Relaxed structures: amorphous Ge32S50Te18

A learned potential made each cell by melting and quenching, and DFT then relaxed it at 0 K.

A cell of the glass, with its volume free (Ge32S50Te18), relaxed in r2SCAN+rVV10:
100
Lattice="14.2963 0 0 0 14.2963 0 0 0 14.2963" pbc="T T T"
Ge 10.678 3.195 -0.001
Ge 3.209 5.465 0.006
S 1.76 3.809 0.376
S 6.998 8.067 0.652
S 9.732 10.529 0.767
Ge 10.752 12.518 0.855
Te 12.745 8.068 0.99
Te 13.323 12.387 0.961
S 7.386 0.451 1.109
Ge 8.788 6.8 1.351
S 4.189 13.106 1.443
Ge 5.21 0.786 1.466
S 4.633 5.442 1.774
Ge 5.42 7.535 2.06
Te 3.758 9.492 2.236
Te 7.87 4.527 2.283
Ge 10.875 9.334 2.28
Te 10.453 3.638 2.538
S 10.237 13.639 2.714
Ge 7.996 13.466 2.83
S 7.139 11.457 2.964
S 4.837 2.059 3.265
S 9.489 7.889 3.256
Te 1.706 6.316 3.354
Te 14.257 8.384 3.374
Ge 13.174 11.978 3.496
S 11.646 10.416 4.104
Te 1.341 11.419 4.166
S 13.608 3.032 4.428
Te 6.379 7.462 4.611
S 7.739 0.234 4.791
S 4.42 13.097 4.796
Ge 5.542 0.691 4.902
S 12.888 13.742 4.862
Ge 0.128 5.064 4.987
Te 4.446 9.63 4.955
Ge 6.344 11.76 5.171
Te 12.483 6.693 5.483
S 1.982 0.895 5.588
Te 5.112 5.276 5.647
Ge 0.667 13.398 5.664
Ge 0.491 2.386 6.248
S 5.312 1.97 6.723
S 1.431 4.355 6.683
Te 11.402 4.415 6.731
Te 9.128 11.138 6.955
Te 7.327 4.863 7.175
S 9.001 1.276 7.585
S 9.684 7.624 7.709
S 0.681 12.658 7.758
Te 1.331 8.126 7.869
S 5.96 13.379 8.122
S 13.724 1.976 8.176
Ge 6.805 1.184 8.25
Te 5.782 8.404 8.343
S 11.624 13.25 8.286
Ge 10.807 5.937 8.673
Ge 10.179 9.542 8.732
Ge 13.623 14.116 8.744
S 12.37 10.046 8.833
Ge 7.634 12.141 8.829
S 3.982 4.98 9.01
Ge 10.074 0.243 9.248
Ge 3.382 8.983 9.3
S 3.344 11.229 9.522
Ge 13.596 8.328 9.56
S 9.588 4.319 9.698
Ge 6.266 5.05 9.701
Ge 7.013 10.104 10.006
S 12.361 6.545 10.154
S 8.694 13.276 10.428
Te 6.487 2.37 10.459
S 11.084 1.601 10.72
S 9.099 9.56 10.693
S 0.078 14.09 10.886
Ge 3.121 4.553 10.968
S 2.586 2.4 11.246
S 1.084 5.476 11.203
S 3.637 8.157 11.353
S 0.02 8.952 11.614
Ge 4.194 11.459 11.561
Ge 9.423 4.692 11.889
S 12.974 12.996 11.878
S 4.58 13.629 11.941
Ge 1.636 7.464 11.988
S 6.087 10.337 12.021
S 8.389 6.563 12.25
Ge 11.517 0.305 12.478
S 4.576 5.163 12.588
S 8.803 2.894 13.091
S 11.395 5.048 13.069
S 2.686 11.141 13.205
S 9.82 13.447 13.346
Ge 2.733 2.201 13.457
Ge 10.263 7.187 13.585
Ge 3.284 13.238 13.718
S 1.567 0.373 13.939
S 12.37 1.737 13.981
S 4.914 2.074 13.966
S 1.999 7.366 14.223

A cell of the glass, with its volume free (Ge32S50Te18), relaxed in r2SCAN+rVV10:
100
Lattice="14.3927 0 0 0 14.3927 0 0 0 14.3927" pbc="T T T"
Ge 6.973 6.008 0.047
Ge 5.098 8.721 0.059
Ge 5.832 0.228 0.212
S 5.285 4.556 0.444
Ge 10.561 12.409 0.505
Ge 0.914 4.543 0.668
Te 0.423 0.732 0.828
S 12.408 8.483 0.765
S 8.614 4.713 0.866
Te 1.62 12.674 1.03
S 7.476 1.471 1.118
S 1.213 6.795 1.23
S 6.753 7.837 1.288
Te 12.706 4.388 1.422
S 3.699 9.883 1.356
S 12.554 12.02 1.458
Ge 6.855 3.519 1.632
S 5.655 12.947 1.681
S 9.017 13.057 1.99
Ge 12.308 6.778 2.233
Ge 12.267 10.025 2.386
Ge 3.631 13.242 2.546
S 10.168 6.659 2.838
S 1.778 3.73 2.962
S 11.566 1.336 3.107
Ge 1.451 1.426 3.091
S 3.62 0.919 3.392
Ge 4.61 10.082 3.398
S 6.8 10.488 3.5
S 10.349 10.104 3.588
Ge 10.014 14.199 3.601
S 14.075 9.789 3.681
S 6.483 3.803 3.829
Ge 13.504 7.68 4.186
S 4.165 8.089 4.31
S 3.474 11.791 4.267
Ge 10.264 8.068 4.537
S 1.147 6.826 4.566
S 8.213 0.617 4.699
S 10.159 3.956 4.658
S 11.393 12.919 4.847
Ge 8.221 2.867 4.89
Ge 0.979 4.652 4.876
Ge 12.394 0.529 5.042
Te 0.568 0.405 5.281
S 13.379 3.978 5.552
Ge 7.142 9.873 5.642
Te 8.053 7.443 5.731
S 12.047 7.715 5.877
S 2.539 4.002 6.315
Ge 3.781 8.69 6.403
S 1.717 9.47 6.661
Ge 10.275 3.499 6.845
Te 8.851 11.448 6.756
S 5.279 10.274 6.876
S 8.032 3.342 7.096
Te 11.319 1.194 7.344
Ge 13.439 4.647 7.727
Ge 2.373 5.616 7.849
S 4.151 6.961 7.751
S 0.296 6.495 7.998
S 11.262 5.111 8.084
S 2.133 12.508 8.052
S 2.502 1.225 8.654
Ge 1.781 10.425 8.694
Ge 7.792 11.153 9.128
Te 5.748 12.799 9.22
S 13.893 3.171 9.357
Te 7.115 8.673 9.473
S 3.05 4.645 9.723
Ge 1.68 2.914 9.831
S 14.263 10.027 9.81
Ge 1.659 13.867 9.777
Te 13.485 13.93 10.149
Te 8.755 1.323 10.174
S 3.186 9.574 10.187
Te 9.577 12.005 10.809
Ge 6.586 0.13 10.942
S 5.189 1.889 11.056
Ge 1.268 9.035 11.24
Te 11.477 8.292 11.268
S 2.838 13.381 11.642
Te 11.295 3.752 11.709
S 0.917 6.878 11.727
S 1.651 2.431 12.012
Ge 7.442 8.753 12.01
Ge 3.44 1.082 12.169
Ge 9.641 9.833 12.24
S 7.285 6.503 12.292
Te 13.418 12.662 12.601
Te 8.94 2.581 12.655
S 6.807 13.505 12.945
Te 11.589 6.119 13.03
S 5.939 10.127 12.974
S 3.996 7.191 13.231
Te 11.216 14.342 13.295
S 1.339 9.75 13.361
Ge 1.828 7.574 13.671
S 3.879 1.263 14.359
S 9.526 10.497 14.388

A cell of the glass, with its volume free (Ge32S50Te18), relaxed in r2SCAN+rVV10:
100
Lattice="14.2967 0 0 0 14.2967 0 0 0 14.2967" pbc="T T T"
Ge 6.706 12.197 0.357
Ge 5.783 7.109 0.6
S 10.568 7.564 0.79
S 7.017 5.271 1.174
Ge 2.853 6.548 1.215
Te 1.082 10.035 1.249
Ge 8.687 8.754 1.331
Te 7.986 0.15 1.368
S 12.754 4.877 1.441
Ge 10.578 5.445 1.403
Te 9.029 11.314 1.506
S 4.355 1.092 1.773
Te 12.193 1.276 1.92
S 3.615 4.335 1.872
Ge 3.702 13.221 1.853
S 5.132 11.6 2.061
S 4.542 7.836 2.243
Te 12.545 12.894 2.378
Ge 7.715 5.964 3.15
S 9.678 4.852 3.334
S 7.899 8.157 3.331
S 0.891 2.796 3.366
S 2.283 13.11 3.61
Ge 5.284 1.249 3.755
S 7.2 2.411 3.798
Ge 2.593 4.197 3.756
Te 11.613 1.901 4.5
S 2.44 6.22 4.695
Te 10.042 12.557 4.826
S 5.771 13.724 4.901
S 6.565 5.784 5.083
Ge 13.914 3.016 5.166
Ge 3.761 12.804 5.246
S 13.23 5.108 5.364
S 10.653 7.623 5.357
Te 3.913 2.719 5.54
Ge 6.402 3.635 5.51
S 4.238 10.679 5.644
S 14.261 8.398 5.678
S 14.046 12.994 5.666
Ge 12.01 13.866 5.914
Ge 0.673 6.32 6.058
S 10.156 4.056 6.743
Ge 12.295 8.306 6.726
S 0.711 2.127 6.881
Ge 10.251 6.254 7.06
Te 8.429 12.649 7.116
S 3.07 13.773 7.143
S 3.796 8.088 7.293
Te 7.782 10.022 7.415
S 11.802 10.339 7.455
Ge 1.049 12.896 7.519
S 6.805 3.007 7.613
Ge 3.382 10.274 7.676
S 11.528 0.697 7.791
S 1.189 10.708 7.909
S 0.98 5.853 8.223
S 8.339 6.453 8.2
Ge 8.556 4.204 8.341
S 12.027 6.765 8.312
Ge 13.559 1.402 8.435
Ge 2.87 6.876 8.905
S 4.295 5.212 9.417
S 0.32 13.95 9.351
S 4.368 11.211 9.465
Ge 11.632 9.985 9.651
S 12.944 3.003 9.847
Ge 8.069 9.908 9.997
S 11.734 12.14 10.151
S 13.393 8.792 10.292
S 2.224 2.165 10.568
Te 9.038 3.271 10.641
Te 6.347 8.007 10.589
S 9.977 8.838 10.599
S 2.427 8.193 10.65
Ge 4.259 9.478 10.901
Ge 3.237 4.137 11.105
Ge 0.372 3.2 11.263
Te 7.921 12.222 11.277
S 1.294 5.216 11.582
S 0.998 11.365 11.814
S 12.278 5.649 11.98
Ge 10.443 12.28 11.972
Ge 9.825 5.558 12.055
Te 5.332 0.905 12.226
Ge 13.8 9.719 12.266
Te 7.95 0.968 13.029
Te 4.909 3.605 12.987
S 4.291 10.297 13
S 11.117 14.13 12.961
S 13.853 2.531 13.285
S 4.195 6.477 13.491
Ge 12.413 4.211 13.615
Te 11.629 10.523 13.591
Ge 2.319 11.221 13.603
Te 0.486 7.936 13.903
Ge 12.984 12.921 13.921
S 10.115 3.939 13.961
S 7.214 8.529 13.963
S 2.482 13.355 14.279

A cell of the glass, with its volume free (Ge32S50Te18), relaxed in r2SCAN+rVV10:
100
Lattice="14.193 0 0 0 14.193 0 0 0 14.193" pbc="T T T"
S 5.184 5.44 0.1
S 3.34 8.662 0.246
Ge 1.046 3.83 0.365
S 6.858 8.297 0.643
S 7.748 11.677 0.76
Ge 9.271 3.134 0.998
S 10.172 8.762 1.077
S 11.264 5.259 1.242
S 2.433 14.053 1.246
Te 7.216 1.15 1.327
S 1.846 5.603 1.459
Ge 0.695 12.695 1.521
Te 13.823 8.076 1.606
Ge 11.526 12.196 1.615
S 14.12 2.481 1.683
Ge 8.244 9.684 1.68
Ge 4.961 8.556 1.804
S 13.044 13.744 2.142
Ge 11.893 9.742 2.173
Ge 5.355 5.178 2.328
Ge 12.328 3.673 2.411
Ge 8.053 13.124 2.432
S 10.627 2.296 2.721
S 7.482 4.709 2.838
S 4.629 10.524 2.763
S 4.427 3.29 3.029
S 1.199 11.203 3.083
S 10.106 12.969 3.216
S 4.659 7.018 3.394
Ge 6.575 2.705 3.508
S 8.096 9.529 3.892
S 13.475 4.215 4.245
S 6.673 12.949 4.184
Ge 6.275 10.752 4.25
S 11.648 10.196 4.367
S 0.982 0.64 4.639
S 10.49 6.603 4.626
Ge 1.344 12.627 4.803
Ge 12.265 5.574 5.499
S 3.474 12.701 5.486
Ge 11.485 8.371 5.619
Te 7.464 2 5.8
S 13.501 7.391 5.898
S 2.177 9.193 5.863
S 5.793 10.117 6.34
S 13.928 12.171 6.277
S 3.742 1.974 6.371
Te 4.777 5.361 6.415
Ge 3.664 10.756 6.486
Ge 14.137 0.18 6.588
S 12.262 1.324 6.805
Te 7.273 6.379 6.911
S 11.512 4.68 7.405
Te 8.498 12.77 7.448
Ge 5.541 3.045 7.499
S 0.856 3.893 7.523
Te 10.12 8.79 7.829
Ge 2.291 2.171 7.963
Ge 12.995 3.112 7.966
Ge 1.787 9.144 8.065
S 1.162 0.332 8.442
Te 10.653 11.431 8.405
S 13.808 9.396 8.538
S 3.036 10.92 8.635
Te 9.106 2.154 8.664
S 2.606 7.212 8.828
S 5.23 14.064 8.917
Te 8.136 4.978 9.091
Ge 6.919 12.691 9.546
S 3.209 2.762 9.926
S 12.769 2.842 10.148
Te 5.933 10.397 10.29
S 13.688 6.476 10.36
S 13.839 12.309 10.566
Ge 4.523 1.09 10.672
Ge 13.869 10.088 10.653
Ge 0.402 4.197 10.797
Ge 1.57 7.339 10.797
Ge 8.32 1.375 11.012
Te 8.41 9.442 11.183
Te 7.068 7.005 11.252
S 7.96 13.375 11.401
Te 10.353 4.397 11.549
Ge 11.707 7.228 11.555
S 1.571 9.379 11.647
S 12.126 9.491 11.829
Te 6.215 2.631 11.916
S 2.871 5.93 11.967
S 3.422 13.768 11.956
Te 10.32 1.857 12.736
Ge 13.377 12.852 12.684
S 14.121 0.772 12.771
S 13.703 4.558 13.109
Te 8.585 5.806 13.203
Te 10.834 12.643 13.326
Ge 2.077 0.663 13.372
S 2.724 2.801 13.499
S 0.377 11.422 13.926
Ge 12.562 6.496 13.971
Ge 3.221 6.484 14.099

A cell of the glass, with its volume free (Ge32S50Te18), relaxed in r2SCAN+rVV10:
100
Lattice="14.2116 0 0 0 14.2116 0 0 0 14.2116" pbc="T T T"
S 4.725 12.019 0.033
S 10.572 11.94 0.068
Ge 3.591 1.702 0.2
Ge 6.17 6.206 0.394
S 8.329 5.759 0.631
S 1.887 7.49 0.643
Ge 10.591 9.78 0.73
S 1.305 11.1 0.949
Ge 11.39 4.71 1.101
S 2.321 0.165 1.223
S 5.414 2.25 1.41
S 12.589 9.262 1.582
S 9.407 0.918 1.875
Ge 10.675 13.237 1.911
S 8.828 9.285 1.958
S 4.93 5.844 2.203
Te 13.17 13.656 2.211
Ge 9.056 7.046 2.318
Ge 3.336 7.432 2.375
Te 13.521 3.666 2.552
S 11.094 6.379 2.753
S 3.887 9.538 2.787
Ge 5.286 1.545 3.51
S 6.333 13.734 3.519
Ge 8.514 0.031 3.718
S 9.601 12.295 3.65
Te 1.842 5.936 3.9
Te 12.874 1.456 4.031
S 7.773 6.763 4.097
S 3.272 1.216 4.433
S 6.492 3.187 4.414
S 7.007 10.255 4.559
Ge 4.898 9.729 4.796
S 12.254 10.376 5.027
S 10.756 4.145 5.532
Ge 9.143 7.957 5.466
S 1.378 9.433 5.541
S 9.047 0.926 5.701
S 4.228 11.605 5.783
Ge 6.504 12.163 5.83
Ge 2.446 7.461 5.854
S 4.628 7.889 6.027
Ge 10.101 10.362 6.031
S 13.156 6.822 6.06
Ge 13.493 8.992 6.147
Ge 7.288 2.185 6.243
Ge 10.911 6.323 6.299
S 14.064 13.474 6.304
Ge 3.839 1.811 6.534
S 3.988 4.036 6.624
Te 14.155 3.401 7.126
S 5.745 0.84 7.156
S 7.76 7.519 7.242
S 10.833 12.849 7.357
Ge 10.063 3.769 7.607
Ge 0.472 0.909 7.749
S 7.819 3.653 7.802
Ge 2.227 4.485 7.925
S 1.984 6.721 7.922
S 10.835 9.187 8.064
Ge 12.961 12.64 8.072
S 2.677 0.834 8.189
S 7.751 10.928 8.277
S 11.007 1.965 8.537
S 10.784 5.644 8.536
Te 2.151 10.882 8.498
Ge 8.724 8.886 8.67
Te 13.695 10.158 8.809
Ge 9.348 12.314 8.96
S 13.669 14.182 9.556
S 8.206 14.097 9.737
Te 5.635 7.57 9.771
Te 2.861 3.921 10.411
S 5.049 11.964 10.517
Ge 11.309 2.852 10.597
Te 13.892 3.171 10.799
S 10.363 11.691 10.843
Ge 2.897 11.409 10.943
Te 8.038 8.228 11.044
Te 9.465 4.613 11.268
Te 2.226 6.391 11.424
Ge 9.098 13.377 11.639
Ge 4.755 6.755 12.009
Te 4.642 1.225 12.085
S 1.742 12.952 12.077
S 3.212 9.592 12.229
Ge 5.522 13.04 12.429
S 14.048 8.972 12.473
Te 10.602 1.078 12.685
Te 8.246 2.563 12.737
S 5.64 4.841 12.88
S 10.643 8.509 13.115
S 7.625 12.809 13.198
Te 13.948 2.606 13.681
S 5.515 8.111 13.67
Ge 1.598 9.4 13.75
S 13.091 5.841 13.993
Ge 12.669 7.973 13.95
Te 2.142 3.825 14.132
Ge 2.581 12.592 14.131

A cell of the glass, with its volume free (Ge32S50Te18), relaxed in r2SCAN+rVV10:
100
Lattice="14.4575 0 0 0 14.4575 0 0 0 14.4575" pbc="T T T"
S 10.757 4.245 0.072
S 14.333 11.287 0.066
Te 3.347 4.746 0.266
S 7.31 12.724 0.65
Te 10.945 12.5 1.024
Ge 1 0.22 1.33
S 13.968 3.591 1.28
Ge 1.028 5.264 1.251
Ge 6.995 10.611 1.415
Te 2.918 12.976 1.445
Ge 13.632 12.97 1.415
S 7.724 2.956 1.641
Te 4.038 2.599 1.851
Ge 9.942 3.344 1.964
Te 2.036 9.522 2.352
S 11.069 1.511 2.628
Te 12.096 8.475 2.571
Te 5.257 7.591 2.687
Ge 11.855 10.982 3.148
S 5.216 11.413 3.222
S 10.43 5.002 3.402
Ge 7.893 7.629 3.542
Ge 0.073 8.306 3.505
S 13.683 12.192 3.538
Te 0.816 1.144 3.723
Te 5.563 4.065 3.727
S 8.3 13.429 3.684
Te 0.633 5.787 3.776
Ge 2.645 13.737 3.927
Ge 5.412 9.407 4.414
Te 4.814 0.587 4.521
Ge 6.279 12.933 4.55
Ge 11.042 1.702 4.876
Ge 2.166 10.183 4.863
S 10.535 10.821 4.936
S 7.501 9.445 5.004
Ge 9.41 4.625 5.403
Ge 9.645 12.852 5.374
Te 3.51 4.357 5.517
S 0.224 9.248 5.533
S 12.776 2.907 5.636
Te 7.201 5.855 5.626
S 2.175 12.315 5.569
S 11.486 14.097 5.587
S 9.087 2.422 5.661
S 3.871 9.317 6.038
S 6.323 12.06 6.619
S 10.776 5.585 6.955
S 4.526 2.892 7.215
Te 8.211 13.24 7.487
Te 12.49 2.526 8.031
S 8.065 8.072 8.061
Ge 9.25 6.232 8.494
Te 13.798 0.238 8.643
S 1.599 8.363 8.565
S 1.789 4.709 8.843
S 1.981 12.048 8.826
Ge 3.994 4.199 8.891
S 7.872 4.495 8.872
S 4.731 6.341 8.927
S 12.879 9.787 9.105
S 4.78 14.401 9.275
Ge 2.627 6.647 9.562
S 1.345 1.179 9.756
Ge 2.684 13.872 9.919
S 9.599 10.737 10.035
Ge 8.774 8.655 10.102
S 7.706 1.402 10.178
Ge 0.092 8.748 10.156
S 4.367 9.723 10.232
S 10.228 6.959 10.381
Ge 8.466 3.437 10.739
Ge 2.618 11.017 10.72
Ge 5.552 1.398 10.784
Ge 11.633 10.459 10.83
S 4.401 3.298 10.897
S 13.626 6.863 10.891
S 10.693 3.305 11.006
S 6.769 12.167 11.636
S 12.229 12.458 11.673
S 2.706 6.689 11.814
S 7.322 8.413 11.758
S 0.974 9.936 11.805
Ge 5.917 10.171 11.832
S 0.12 3.924 11.94
S 2.837 12.888 11.944
Ge 0.639 6.078 12.362
S 7.597 4.286 12.613
S 11.768 9.274 12.75
Ge 10.796 2.521 13.11
S 12.622 1.258 13.241
Te 5.354 1.079 13.411
S 9.24 1 13.515
Ge 12.354 11.264 13.554
Ge 5.546 12.66 13.622
Ge 14.263 2.691 13.747
S 1.477 1.225 13.875
Ge 7.56 2.435 13.898
Te 4.918 9.737 14.179
S 0.164 6.892 14.393
